Relaxed crystal structures

Al2Si2O5(OH)4 (P1), relaxed in r2SCAN+D4:
{"group": "P1", "cell": {"a": 5.143, "b": 5.143, "c": 7.341, "alpha": 74.59, "beta": 84.38, "gamma": 60.21}, "sites": [["Al", "1a", 0, 0, 0], ["Al", "1a", 0.329, 0.3293, 0.0019], ["H", "1a", 0.3465, 0.5701, 0.2592], ["H", "1a", 0.4645, 0.9177, 0.8512], ["H", "1a", 0.684, 0.89, 0.2607], ["H", "1a", 0.9633, 0.2725, 0.2507], ["Si", "1a", 0.0084, 0.798, 0.6132], ["Si", "1a", 0.6655, 0.4549, 0.615], ["O", "1a", 0.0422, 0.7236, 0.8388], ["O", "1a", 0.0555, 0.2267, 0.1349], ["O", "1a", 0.2774, 0.1056, 0.8486], ["O", "1a", 0.289, 0.6109, 0.1297], ["O", "1a", 0.33, 0.6302, 0.519], ["O", "1a", 0.6622, 0.3433, 0.8402], ["O", "1a", 0.6745, 0.9939, 0.1299], ["O", "1a", 0.7898, 0.6976, 0.543], ["O", "1a", 0.8632, 0.1679, 0.5189]]}

Al(OH)3 (R3c), relaxed in r2SCAN+D4:
{"group": "R3c", "cell": {"a": 5.026, "c": 12.984}, "sites": [["Al", "6a", 0, 0, 0], ["O", "18b", 0.3781, -0.0012, 0.2535], ["H", "18b", 0.2103, 0.8865, 0.3019]]}

Al(OH)3·H2O (Pc), relaxed in r2SCAN+D4:
{"group": "Pc", "cell": {"a": 5.408, "b": 5.071, "c": 5.238, "beta": 115.31}, "sites": [["Al", "2a", 0, 0.2456, 0], ["O", "2a", 0.9557, 0.0677, 0.664], ["O", "2a", 0.082, 0.5674, 0.852], ["O", "2a", 0.3983, 0.1746, 0.1586], ["O", "2a", 0.6296, 0.3248, 0.8614], ["H", "2a", 0.9618, 0.2062, 0.5376], ["H", "2a", 0.2624, 0.6248, 0.9845], ["H", "2a", 0.4973, 0.2326, 0.0354], ["H", "2a", 0.4644, 0.9967, 0.2232], ["H", "2a", 0.589, 0.5115, 0.8469]]}

Al(OH)3 (P1), relaxed in r2SCAN+D4:
{"group": "P1", "cell": {"a": 4.878, "b": 5.063, "c": 5.16, "alpha": 104.72, "beta": 98.4, "gamma": 118.08}, "sites": [["Al", "1a", 0.3333, 0.6667, 0], ["Al", "1a", 0.6566, 0.3106, -0.0009], ["O", "1a", 0.4407, 0.4556, 0.2043], ["O", "1a", 0.712, 0.0756, 0.2023], ["O", "1a", 0.0678, 0.713, 0.2156], ["O", "1a", 0.5446, 0.5142, 0.7715], ["O", "1a", 0.2674, 0.8977, 0.7861], ["O", "1a", 0.9236, 0.2677, 0.7746], ["H", "1a", 0.4205, 0.4466, 0.3859], ["H", "1a", 0.7823, 0.1585, 0.4089], ["H", "1a", 0.2118, 0.815, 0.5801], ["H", "1a", 0.0379, 0.8917, 0.2304], ["H", "1a", 0.7508, 0.672, 0.7615], ["H", "1a", 0.9777, 0.1072, 0.7768]]}

Al(OH)3 (Cc), relaxed in r2SCAN+D4:
{"group": "Cc", "cell": {"a": 8.464, "b": 5.045, "c": 5.1, "beta": 120.99}, "sites": [["Al", "4a", 0, 0.245, 0], ["O", "4a", 0.0535, 0.0751, 0.7211], ["O", "4a", 0.2458, 0.3654, 0.2413], ["O", "4a", 0.4389, 0.0745, 0.7638], ["H", "4a", 0.0196, 0.2111, 0.5622], ["H", "4a", 0.2566, 0.4682, 0.0894], ["H", "4a", 0.3084, 0.0883, 0.689]]}
